Relaxed structures from a DFT study of an O vacancy holding one H in amorphous In-Zn oxide (In:Zn = 1:3)

They can include metastable forms and reference structures, such as a clean host or a free molecule. Learned potentials proposed many of the starting structures, and made any amorphous part.

A periodic cell (HIn18O80Zn54, charge +1), relaxed in HSE06:
153
Lattice="12.3486 0 0 0 12.3486 0 0 0 12.3486" pbc="T T T"
O 5.998 6.852 0.148
O 2.03 10.83 0.061
O 7.516 10.846 0.092
O 3.251 5.251 0.223
Zn 3.316 9.361 0.159
In 5.75 1.929 0.273
In 11.591 1.974 0.25
In 7.085 8.691 0.309
O 4.467 0.169 0.496
O 0.892 7.466 0.497
O 11.069 10.189 0.484
O 2.853 2.582 0.642
O 7.752 1.713 0.722
O 0.805 0.826 1.051
Zn 12.245 5.936 1.13
O 8.935 7.877 1.07
Zn 4.441 6.415 1.21
O 8.113 4.929 1.509
In 0.351 11.131 1.519
Zn 4.014 3.9 1.577
O 3.381 8.056 1.599
Zn 9.972 4.009 1.672
Zn 9.778 9.546 1.736
O 0.205 4.18 1.8
Zn 7.076 11.181 2.033
Zn 8.903 1.077 2.144
O 10.55 2.127 2.111
O 5.607 2.889 2.173
Zn 1.516 8.001 2.22
Zn 3.954 12.122 2.327
In 1.579 2.566 2.381
O 6.619 9.206 2.382
O 8.99 11.483 2.415
Zn 8.833 6.497 2.538
Zn 7.292 3.736 2.748
O 0.814 9.643 2.962
O 0.109 6.839 3.12
In 4.757 8.521 3.1
O 5.827 12.132 3.142
O 4.797 6.271 3.236
O 3.81 10.413 3.223
O 3.137 3.749 3.336
O 10.158 5.112 3.269
O 2.654 0.905 3.389
O 11.893 12.119 3.417
Zn 6.315 1.541 3.515
O 9.969 9.304 3.627
Zn 11.304 1.688 3.837
O 8.17 1.997 3.763
Zn 7.919 9.082 3.944
In 12.205 4.902 3.962
Zn 10.198 11.263 3.981
O 0.497 2.854 4.248
O 8.065 7.201 4.189
Zn 1.226 12.149 4.33
Zn 6.371 6.281 4.364
In 11.605 8.265 4.375
Zn 2.358 9.559 4.439
Zn 3.692 2.275 4.483
O 7.308 4.576 4.527
Zn 3.49 5.288 4.511
Zn 5.081 11.009 4.628
Zn 9.228 4.636 4.991
O 3.903 8.406 4.986
H 2.362 11.125 5.094
O 5.525 2.115 5.195
O 6.676 9.996 5.215
O 1.624 5.292 5.268
O 10.596 1.68 5.637
O 0.94 8.643 5.598
Zn 8.642 1.629 5.656
O 10.995 4.782 5.865
O 9.844 11.23 5.884
Zn 1.437 3.381 5.958
O 10.34 7.7 5.982
In 6.467 3.73 6.214
O 4.481 4.583 6.225
O 6.289 6.937 6.237
Zn 5.412 8.73 6.198
O 2.867 2.068 6.298
Zn 1.495 6.913 6.388
Zn 8.241 7.443 6.411
O 0.773 12.117 6.408
Zn 2.692 0.145 6.484
Zn 5.572 0.715 6.49
Zn 7.893 10.946 6.479
O 4.408 11.546 6.496
Zn 11.194 0.086 6.687
O 8.587 3.388 6.7
Zn 10.105 9.438 6.83
O 7.51 0.485 6.88
Zn 0.863 10.203 6.868
In 11.002 3.141 7.188
Zn 10.718 6.219 7.324
O 8.27 9.289 7.489
Zn 3.853 3.144 7.64
In 4.941 6.158 7.606
O 0.788 3.328 7.848
O 2.891 6.547 7.782
O 8.738 6.306 7.944
O 11.571 9.875 7.89
O 0.185 6.609 7.952
O 4.928 8.758 8.053
O 5.105 1.628 8.16
O 11.13 1.306 8.299
O 6.382 4.256 8.253
Zn 4.873 10.633 8.338
O 1.907 9.573 8.386
Zn 1.617 5.194 8.608
Zn 3.198 8.225 8.74
Zn 0.222 8.32 8.741
In 8.446 4.29 8.79
O 10.551 4.381 8.855
In 6.992 0.939 8.964
In 0.688 1.639 9.281
O 3.452 4.072 9.313
O 6.602 11.194 9.259
Zn 7.554 6.921 9.42
Zn 8.123 9.881 9.365
O 5.618 6.434 9.566
Zn 11.349 10.734 9.631
Zn 9.965 0.791 9.714
Zn 4.105 0.958 9.684
O 8.472 2.205 9.67
O 9.505 11.192 9.939
O 3.84 11.333 9.882
O 0.458 12.026 9.852
Zn 5.304 4.433 9.965
In 1.859 10.563 10.257
O 2.512 1.582 10.444
O 0.076 9.246 10.419
O 1.174 5.296 10.539
O 5.839 1.003 10.733
In 11.45 4.687 10.699
O 8.234 5.437 10.673
O 8.044 8.362 10.669
O 3.071 8.135 10.766
Zn 4.987 7.65 10.895
O 0.247 2.852 10.961
In 2.409 3.647 11.211
In 5.647 11.327 11.277
Zn 8.779 2.39 11.636
Zn 2.122 6.655 11.588
Zn 9.205 6.903 11.627
O 10.161 0.794 11.672
O 5.719 3.806 11.704
O 11.049 6.463 11.836
O 5.199 9.416 11.883
Zn 11.806 8.428 11.99
Zn 9.375 11.379 11.955
O 10.245 3.626 12.111
Zn 7.027 5.133 12.236
Zn 2.539 0.645 12.282

A periodic cell (HIn18O80Zn54, charge +1), relaxed in r2SCAN:
153
Lattice="12.3486 0 0 0 12.3486 0 0 0 12.3486" pbc="T T T"
O 2.133 10.775 0.009
Zn 2.735 0.545 0.059
O 7.342 10.878 0.109
O 3.49 5.202 0.193
O 6.027 6.887 0.157
Zn 3.336 9.271 0.244
In 5.788 1.847 0.291
In 11.639 2.261 0.323
In 7.122 8.72 0.33
In 12.339 11.551 0.253
O 7.907 1.391 0.483
O 1.046 7.425 0.493
O 4.592 0.023 0.595
O 3.166 2.506 0.629
O 11.411 9.803 0.573
O 0.908 0.944 0.922
O 9.001 7.945 1.046
O 0.526 3.957 1.131
Zn 0.02 5.841 1.155
Zn 4.512 6.456 1.27
O 8.042 5.1 1.527
Zn 4.037 3.927 1.634
Zn 9.708 4.035 1.665
O 3.434 8.054 1.742
Zn 9.896 9.636 1.666
Zn 9.02 1.119 2.143
O 5.722 2.893 2.121
Zn 7.067 11.231 2.071
O 10.542 2.318 2.159
Zn 1.437 8.249 2.178
O 9.032 11.463 2.198
In 1.661 2.502 2.325
O 6.655 9.239 2.425
Zn 4.025 12.058 2.42
Zn 8.969 6.634 2.554
Zn 6.683 4.451 2.687
O 0.066 6.864 3.026
O 10.16 5.13 3.236
O 5.078 5.976 3.185
In 4.808 8.636 3.19
O 5.894 12.228 3.214
O 2.636 0.799 3.325
O 3.216 3.635 3.393
O 0.951 9.638 3.374
O 11.782 12.273 3.405
Zn 6.564 1.675 3.502
O 3.811 10.468 3.538
O 10.009 9.342 3.598
Zn 1.188 11.715 3.839
O 8.41 1.728 3.904
Zn 11.329 1.735 3.887
Zn 10.205 11.326 3.886
Zn 8.023 9.148 3.957
O 0.456 3.057 4.052
In 12.13 5.083 4.1
O 8.167 7.255 4.25
Zn 3.751 2.038 4.447
In 11.748 8.422 4.389
O 7.308 4.562 4.528
Zn 3.647 5.247 4.499
Zn 6.474 6.383 4.52
Zn 2.449 9.489 4.795
Zn 5.191 11.17 4.759
Zn 9.22 4.474 4.925
O 3.963 8.158 5.015
O 1.736 5.375 5.13
O 5.583 2.067 5.153
O 6.672 9.944 5.246
Zn 1.637 3.454 5.593
O 1.689 11.26 5.711
Zn 8.782 1.437 5.759
O 10.797 1.604 5.784
O 0.986 8.501 5.841
O 9.663 11.282 5.758
O 10.951 4.769 5.873
O 10.486 7.829 6.069
O 2.876 2.104 6.246
In 6.522 3.641 6.223
O 4.552 4.579 6.229
Zn 5.423 8.709 6.229
O 6.409 6.996 6.346
Zn 1.591 6.793 6.444
Zn 8.386 7.523 6.408
Zn 5.618 0.732 6.533
Zn 7.851 10.902 6.528
O 4.433 11.588 6.56
O 8.634 3.307 6.68
Zn 2.546 0.225 6.825
Zn 10.2 9.571 6.839
Zn 10.958 12.338 6.899
O 7.543 0.444 6.972
Zn 0.861 10.103 7.014
In 11.087 3.094 7.241
Zn 10.746 6.2 7.314
O 0.916 3.601 7.532
Zn 3.908 3.14 7.604
O 8.39 9.318 7.577
In 5.063 6.112 7.659
H 1.353 2.768 7.786
O 2.99 6.452 7.838
O 11.5 10.665 7.757
O 8.8 6.322 7.907
O 0.253 6.408 7.947
O 4.835 8.747 8.059
O 5.209 1.696 8.171
O 6.436 4.296 8.243
Zn 4.957 10.645 8.25
O 11.215 1.278 8.454
O 1.566 9.27 8.648
In 8.506 4.309 8.741
Zn 1.772 5.157 8.698
Zn 3.152 8.153 8.742
O 10.615 4.398 8.806
Zn 0.069 7.96 8.924
In 7.11 0.879 9.044
In 0.878 1.004 9.3
O 6.592 11.149 9.265
O 3.528 3.914 9.394
Zn 7.644 6.969 9.393
Zn 8.165 9.943 9.451
Zn 4.106 1.003 9.597
O 5.698 6.392 9.644
O 8.564 2.232 9.704
Zn 11.048 10.582 9.717
O 3.885 11.313 9.78
Zn 10.135 0.966 10.016
Zn 5.382 4.317 10.007
O 9.318 11.464 10.053
O 11.287 8.712 10.165
In 2.079 10.441 10.274
O 0.302 11.578 10.415
O 2.568 1.371 10.621
O 1.245 5.222 10.581
O 8.419 5.537 10.621
O 5.792 0.98 10.726
O 0.215 2.699 10.741
In 11.47 4.616 10.688
O 8.047 8.4 10.68
O 3.034 8.118 10.777
Zn 5.008 7.659 10.867
In 5.581 11.275 11.248
In 2.284 3.449 11.27
O 6.378 3.642 11.54
Zn 9.396 7.092 11.537
Zn 8.346 2.881 11.573
Zn 2.271 6.516 11.646
O 10.64 0.505 11.944
Zn 11.895 8.219 11.914
O 5.166 9.351 11.881
O 11.114 6.296 11.952
O 10.089 3.616 12.062
Zn 7.161 5.359 12.13
Zn 8.873 11.993 12.084

A periodic cell (HIn18O80Zn54, charge +1), relaxed in HSE06:
153
Lattice="12.3486 0 0 0 12.3486 0 0 0 12.3486" pbc="T T T"
Zn 2.715 0.563 0.072
Zn 3.305 9.227 0.146
O 7.337 10.879 0.1
O 3.528 5.207 0.232
O 6.05 6.893 0.173
In 12.33 11.552 0.203
In 5.841 1.831 0.289
In 11.633 2.25 0.334
In 7.127 8.729 0.314
O 7.928 1.383 0.482
O 1.047 7.408 0.502
O 4.584 0.058 0.585
O 3.069 2.527 0.632
O 11.428 9.813 0.581
O 0.878 0.915 0.938
O 8.989 7.944 1.046
O 0.463 3.954 1.18
Zn 12.345 5.844 1.158
Zn 4.529 6.474 1.3
O 8.038 5.073 1.537
Zn 4.024 3.896 1.627
Zn 9.712 4.016 1.682
O 3.444 8.085 1.719
Zn 9.914 9.619 1.673
O 5.714 2.873 2.101
Zn 7.078 11.235 2.064
Zn 9.032 1.098 2.153
O 10.543 2.298 2.166
Zn 1.447 8.231 2.185
O 9.038 11.446 2.204
In 1.634 2.512 2.329
O 6.654 9.249 2.407
Zn 4.036 12.109 2.422
Zn 8.944 6.616 2.555
Zn 6.655 4.45 2.691
O 0.057 6.852 3.047
In 4.79 8.737 3.136
O 10.16 5.124 3.244
O 5.091 5.912 3.174
O 5.901 12.234 3.206
O 2.626 0.822 3.317
O 3.195 3.629 3.388
O 0.959 9.614 3.388
Zn 6.558 1.68 3.514
O 3.796 10.522 3.537
O 11.79 12.273 3.493
O 10.025 9.33 3.605
O 8.403 1.714 3.904
Zn 11.329 1.737 3.908
Zn 8.02 9.143 3.945
Zn 10.21 11.31 3.893
Zn 1.206 11.713 3.854
O 0.448 3.066 4.059
In 12.122 5.076 4.103
O 8.148 7.259 4.248
In 11.761 8.414 4.392
Zn 3.738 2.053 4.454
O 7.305 4.565 4.528
Zn 3.642 5.231 4.487
Zn 6.457 6.385 4.52
Zn 2.45 9.482 4.802
Zn 5.193 11.185 4.759
Zn 9.218 4.476 4.93
O 3.997 8.181 4.944
O 1.731 5.381 5.128
O 5.578 2.088 5.16
O 6.673 9.953 5.235
Zn 1.627 3.465 5.594
O 1.713 11.246 5.725
Zn 8.774 1.452 5.764
O 10.781 1.628 5.804
O 0.991 8.49 5.849
O 9.657 11.29 5.766
O 10.959 4.768 5.88
O 10.495 7.838 6.06
O 2.869 2.118 6.25
In 6.52 3.665 6.217
O 4.554 4.588 6.239
Zn 5.42 8.701 6.203
O 6.395 6.988 6.35
Zn 8.374 7.526 6.421
Zn 1.584 6.78 6.461
Zn 7.848 10.91 6.518
Zn 5.62 0.769 6.553
O 4.456 11.615 6.557
O 8.62 3.324 6.676
Zn 2.544 0.234 6.834
Zn 10.188 9.58 6.823
Zn 10.962 12.342 6.894
O 7.539 0.451 6.983
Zn 0.87 10.089 7.016
In 11.089 3.102 7.251
Zn 10.753 6.213 7.299
O 0.912 3.601 7.535
Zn 3.914 3.144 7.606
O 8.386 9.322 7.57
In 5.056 6.116 7.66
O 11.508 10.656 7.739
H 1.368 2.773 7.755
O 8.81 6.316 7.905
O 2.992 6.455 7.853
O 0.248 6.416 7.97
O 4.816 8.761 8.023
O 5.216 1.714 8.196
O 6.446 4.297 8.232
Zn 4.97 10.649 8.239
O 11.215 1.287 8.449
In 8.508 4.31 8.728
Zn 1.767 5.164 8.712
O 1.596 9.289 8.676
O 10.607 4.373 8.827
Zn 3.173 8.15 8.785
Zn 0.11 7.977 8.944
In 7.106 0.877 9.045
In 0.872 1.03 9.271
O 6.595 11.158 9.27
O 3.531 3.899 9.41
Zn 7.651 6.955 9.398
Zn 8.158 9.943 9.448
Zn 4.12 1.014 9.621
O 5.709 6.384 9.626
O 8.556 2.222 9.695
Zn 11.047 10.572 9.693
O 3.909 11.326 9.77
Zn 10.138 0.963 10.007
Zn 5.398 4.307 9.996
O 9.325 11.459 10.048
O 11.309 8.718 10.172
In 2.065 10.569 10.209
O 0.272 11.62 10.387
O 2.558 1.353 10.619
O 1.24 5.186 10.595
O 8.415 5.523 10.622
O 5.813 0.968 10.736
In 11.465 4.598 10.699
O 8.048 8.395 10.676
O 0.207 2.689 10.753
O 3.078 8.019 10.79
Zn 5.033 7.614 10.896
In 2.271 3.417 11.24
In 5.578 11.272 11.249
O 6.387 3.629 11.54
Zn 9.392 7.079 11.542
Zn 8.361 2.877 11.559
Zn 2.277 6.462 11.683
O 10.638 0.507 11.94
O 11.117 6.292 11.934
Zn 11.908 8.225 11.921
O 5.175 9.354 11.864
O 10.097 3.607 12.069
Zn 7.162 5.346 12.142
Zn 8.87 11.99 12.062
O 2.117 10.76 12.287

A periodic cell (HIn18O80Zn54, charge +1), relaxed in r2SCAN:
153
Lattice="12.3486 0 0 0 12.3486 0 0 0 12.3486" pbc="T T T"
Zn 2.699 0.579 0.033
Zn 3.253 9.254 0.064
O 7.351 10.895 0.11
In 12.331 11.584 0.124
O 3.482 5.181 0.208
O 6.047 6.882 0.186
In 5.82 1.847 0.287
In 7.126 8.734 0.323
In 11.644 2.279 0.36
O 7.922 1.397 0.495
O 1.039 7.439 0.471
O 4.563 0.053 0.568
O 3.101 2.503 0.631
O 11.431 9.842 0.568
O 0.887 0.931 0.946
O 9.003 7.956 1.053
Zn 12.344 5.87 1.155
O 0.462 3.98 1.259
Zn 4.493 6.461 1.261
O 8.047 5.09 1.547
Zn 4.019 3.909 1.635
O 3.425 8.096 1.65
Zn 9.704 4.017 1.71
Zn 9.913 9.65 1.651
O 5.702 2.881 2.115
Zn 1.446 8.263 2.145
Zn 7.091 11.251 2.071
Zn 9.02 1.125 2.169
O 10.555 2.303 2.207
O 9.052 11.473 2.208
In 1.628 2.502 2.375
O 6.664 9.265 2.406
Zn 4.024 12.077 2.396
Zn 8.956 6.63 2.556
Zn 6.649 4.461 2.675
O 0.071 6.844 3.01
In 4.788 8.686 3.092
O 5.056 5.929 3.155
O 5.893 12.242 3.194
O 2.635 0.797 3.343
O 10.146 5.13 3.265
O 3.203 3.636 3.387
O 0.957 9.612 3.374
Zn 6.545 1.693 3.514
O 3.806 10.495 3.519
O 10.014 9.337 3.58
O 11.82 12.272 3.572
O 8.385 1.742 3.914
Zn 11.338 1.741 3.944
Zn 8.029 9.15 3.937
Zn 10.217 11.318 3.89
Zn 1.234 11.68 3.879
In 12.132 5.053 4.069
O 0.48 3.041 4.161
O 8.137 7.259 4.232
Zn 3.739 2.043 4.409
In 11.735 8.386 4.361
O 7.285 4.57 4.514
Zn 3.614 5.23 4.509
Zn 6.436 6.391 4.49
Zn 5.212 11.162 4.724
Zn 2.451 9.4 4.773
Zn 9.205 4.466 4.945
O 3.978 8.122 4.916
O 5.537 2.068 5.16
O 1.712 5.381 5.168
O 6.682 9.937 5.223
O 1.778 11.108 5.72
O 9.633 11.277 5.75
Zn 8.754 1.475 5.775
O 10.75 1.637 5.818
Zn 1.472 3.569 5.843
O 0.962 8.428 5.818
O 10.967 4.771 5.879
O 10.457 7.829 6.041
In 6.487 3.674 6.213
Zn 5.401 8.702 6.151
O 2.936 2.29 6.258
O 4.536 4.624 6.254
O 6.394 6.998 6.32
Zn 8.358 7.517 6.388
Zn 5.595 0.733 6.539
Zn 1.574 6.77 6.508
Zn 7.832 10.903 6.523
O 4.549 11.478 6.591
H 2.348 1.665 6.735
O 8.584 3.337 6.662
Zn 10.162 9.57 6.799
Zn 10.937 12.345 6.867
O 7.527 0.442 6.972
Zn 0.792 9.994 6.977
Zn 2.684 12.029 7.123
In 11.163 3.121 7.267
Zn 10.721 6.215 7.29
O 8.369 9.316 7.581
Zn 3.98 3.26 7.716
O 0.925 3.357 7.749
In 5.033 6.194 7.675
O 11.483 10.662 7.7
O 8.793 6.321 7.888
O 2.932 6.386 7.912
O 0.198 6.413 7.982
O 4.748 8.65 7.977
O 5.225 1.722 8.155
O 6.417 4.309 8.244
Zn 5.09 10.497 8.293
O 11.231 1.273 8.438
In 8.492 4.301 8.718
Zn 1.634 5.036 8.658
O 1.549 9.287 8.676
O 10.587 4.387 8.828
Zn 3.087 8.109 8.819
In 7.135 0.867 9.042
Zn 0.054 7.959 8.973
In 0.89 1.354 9.153
O 6.637 11.126 9.294
Zn 7.682 6.974 9.388
O 3.605 3.906 9.513
Zn 8.223 9.94 9.464
Zn 4.137 1.023 9.578
O 5.751 6.409 9.639
O 8.581 2.229 9.706
Zn 11.065 10.64 9.654
O 3.958 11.319 9.708
Zn 10.182 0.983 10.021
Zn 5.446 4.364 10.044
O 9.327 11.497 10.039
In 2.021 10.764 10.064
O 11.277 8.782 10.166
O 0.235 11.78 10.297
O 2.544 1.368 10.539
O 1.222 5.212 10.575
O 8.439 5.538 10.623
O 5.81 0.981 10.718
In 11.443 4.634 10.699
O 8.068 8.404 10.687
O 0.215 2.741 10.786
O 3.104 7.99 10.79
Zn 5.044 7.618 10.902
In 2.323 3.479 11.266
In 5.583 11.281 11.26
Zn 8.373 2.887 11.573
O 6.42 3.646 11.565
Zn 2.25 6.476 11.645
Zn 9.398 7.106 11.551
O 11.117 6.328 11.942
Zn 11.902 8.261 11.901
O 5.169 9.355 11.864
O 10.623 0.543 11.954
O 10.096 3.631 12.102
Zn 7.203 5.368 12.148
Zn 8.871 12.015 12.072
O 2.101 10.81 12.178

A periodic cell (HIn18O80Zn54, charge +1), relaxed in HSE06:
153
Lattice="12.3486 0 0 0 12.3486 0 0 0 12.3486" pbc="T T T"
Zn 2.683 0.594 0.038
Zn 3.252 9.244 0.03
O 7.349 10.893 0.101
In 12.33 11.582 0.095
O 3.506 5.187 0.228
O 6.058 6.891 0.191
In 5.867 1.834 0.285
In 7.129 8.74 0.31
In 11.641 2.266 0.364
O 7.942 1.388 0.491
O 1.038 7.423 0.478
O 4.561 0.086 0.558
O 3.021 2.523 0.634
O 11.441 9.852 0.567
O 0.864 0.908 0.957
O 8.991 7.954 1.051
Zn 12.328 5.868 1.155
O 0.418 3.974 1.288
Zn 4.505 6.471 1.284
Zn 4.011 3.882 1.624
O 8.045 5.068 1.552
O 3.433 8.114 1.643
Zn 9.712 4.001 1.719
Zn 9.927 9.635 1.655
O 5.699 2.867 2.096
Zn 7.099 11.25 2.062
Zn 9.031 1.108 2.175
O 10.56 2.284 2.209
Zn 1.452 8.241 2.152
O 9.056 11.458 2.213
In 1.608 2.512 2.373
O 6.658 9.268 2.39
Zn 4.035 12.122 2.396
Zn 8.934 6.613 2.559
Zn 6.633 4.455 2.679
O 0.056 6.831 3.028
In 4.775 8.758 3.059
O 5.063 5.891 3.15
O 5.9 12.246 3.186
O 2.624 0.816 3.333
O 10.143 5.118 3.273
O 3.188 3.631 3.379
O 0.96 9.591 3.381
Zn 6.537 1.695 3.526
O 3.796 10.534 3.508
O 10.028 9.325 3.583
O 11.825 12.268 3.648
O 8.377 1.732 3.912
Zn 8.026 9.141 3.924
Zn 10.22 11.302 3.893
Zn 1.247 11.678 3.884
Zn 11.342 1.74 3.961
In 12.121 5.044 4.071
O 0.475 3.05 4.16
O 8.121 7.26 4.232
Zn 3.718 2.055 4.416
In 11.743 8.378 4.362
O 7.278 4.569 4.515
Zn 3.609 5.213 4.497
Zn 6.424 6.388 4.495
Zn 5.213 11.167 4.718
Zn 2.449 9.396 4.777
Zn 9.203 4.456 4.949
O 4.008 8.155 4.87
O 5.525 2.085 5.165
O 1.707 5.385 5.159
O 6.683 9.944 5.214
O 1.794 11.101 5.726
Zn 8.749 1.487 5.778
O 10.738 1.662 5.838
Zn 1.466 3.579 5.839
O 0.961 8.423 5.821
O 9.63 11.287 5.754
O 10.974 4.763 5.885
O 10.462 7.84 6.032
Zn 5.405 8.698 6.142
In 6.481 3.691 6.209
O 2.925 2.293 6.271
O 4.538 4.628 6.263
O 6.38 6.99 6.328
Zn 8.346 7.521 6.402
Zn 1.564 6.761 6.51
Zn 7.832 10.912 6.512
Zn 5.6 0.761 6.554
O 4.564 11.502 6.584
O 8.562 3.349 6.658
H 2.318 1.709 6.761
Zn 10.152 9.58 6.79
Zn 10.95 0.001 6.858
O 7.524 0.45 6.981
Zn 0.801 9.991 6.975
Zn 2.696 12.048 7.111
In 11.176 3.125 7.282
Zn 10.725 6.227 7.268
O 8.364 9.322 7.573
Zn 3.984 3.263 7.722
O 0.922 3.368 7.744
In 5.026 6.191 7.676
O 11.491 10.655 7.686
O 8.801 6.315 7.888
O 2.934 6.392 7.912
O 0.192 6.421 7.989
O 4.749 8.67 7.965
O 5.228 1.731 8.175
O 6.426 4.309 8.239
Zn 5.088 10.515 8.292
O 11.25 1.274 8.435
In 8.496 4.301 8.703
Zn 1.619 5.051 8.666
O 1.575 9.306 8.684
O 10.579 4.357 8.848
Zn 3.106 8.114 8.827
In 7.126 0.871 9.04
Zn 0.091 7.976 8.977
In 0.895 1.343 9.148
O 6.637 11.14 9.298
Zn 7.679 6.958 9.395
O 3.61 3.894 9.527
Zn 8.214 9.942 9.461
Zn 4.145 1.03 9.604
O 5.745 6.406 9.625
Zn 11.078 10.627 9.641
O 8.574 2.215 9.693
O 3.964 11.329 9.715
Zn 10.184 0.975 10.006
Zn 5.458 4.357 10.038
In 2.026 10.802 10.048
O 9.342 11.482 10.038
O 11.3 8.777 10.169
O 0.236 11.783 10.288
O 2.537 1.368 10.539
O 1.219 5.195 10.586
O 8.429 5.526 10.623
O 5.827 0.974 10.726
In 11.442 4.616 10.708
O 8.064 8.399 10.682
O 0.214 2.734 10.791
O 3.118 7.955 10.792
Zn 5.053 7.6 10.917
In 2.311 3.466 11.248
In 5.583 11.284 11.26
Zn 8.387 2.882 11.557
O 6.429 3.634 11.566
Zn 9.392 7.091 11.552
Zn 2.26 6.452 11.667
O 10.632 0.542 11.943
O 11.117 6.318 11.928
Zn 11.907 8.262 11.909
O 5.177 9.364 11.853
O 10.105 3.619 12.104
O 2.098 10.804 12.148
Zn 8.875 12.01 12.05
Zn 7.197 5.359 12.158
